Crystal record: Ca3Bi2Se6 (R-3m)

This crystal was derived from Sr3Bi2Se6 (R-3m; itself a constructed crystal) by replacing Sr by Ca.

Method
Our DFT code relaxed the cell in r2SCAN+rVV10, with our DFT code's soft PAW datasets, plane waves to 500 eV, Gaussian smearing of 0.02 eV. That geometry also served for the hybrid HSE06 (our DFT code). A copy was also relaxed with rVV10 (our DFT code).

Computing times, on virtual CPUs of a shared AMD EPYC server
Method | k-points | One run
r2SCAN+rVV10 (our DFT code) | 6×6×6 | 48 s on 2 CPUs
rVV10 (our DFT code) | 6×6×6 | 63 s on 1 CPU
mTASK (VASP) | 6×6×6 | not given
LAK (VASP) | 6×6×6 | not given
HSE06 (our DFT code) | 4×4×4 | 52 s on 4 CPUs
DD-r2SCANH (our DFT code) | 4×4×4 | 57 s on 6 CPUs
One run is the wall time to compute the 11-atom cell from scratch, at fixed geometry with those k-points, plus any analysis of its bands, orbitals and charges, which differs between methods. One run of DD-r2SCANH (our DFT code) leaves out the run for its permittivity.

Spin-orbit coupling is left out of the properties listed below, though the crystal holds Bi.

Properties
Band gap (eV): r2SCAN+rVV10 gives 1.25, HSE06 gives 1.51, rVV10 gives 0.78
Formation energy (eV/atom): r2SCAN+rVV10 gives −1.461, rVV10 gives −1.294
Volume per atom (Å³): r2SCAN+rVV10 gives 27.38, rVV10 gives 28.17
Bulk modulus (GPa): rVV10 gives 42
Harmonic-mean electron mass (m_e): r2SCAN+rVV10 gives 0.286, rVV10 gives 0.212

In r2SCAN+rVV10 the gap is direct; the valence edge is mainly Se p; the conduction edge is mainly Bi p. mTASK in the program VASP disagrees on the harmonic-mean electron mass, giving 0.430 m_e.

Stability
At 0 K, r2SCAN+rVV10 finds no imaginary vibration at the zone centre.

Structure
The crystal is trigonal (R-3m). Its primitive cell in extended XYZ format, in Å:
11
Lattice="-3.6079 0 2.083 3.6079 0 2.083 1.2026 20.0357 -2.083" pbc="T T T"
Se 0 5.109 0
Se 1.203 14.926 2.083
Se 0 11.431 0
Se 1.203 8.605 2.083
Se -1.203 1.709 2.083
Se 2.405 18.327 0
Ca 0 0 0
Ca 0 16.619 0
Ca 1.203 3.417 2.083
Bi -1.203 7.075 2.083
Bi 2.405 12.961 0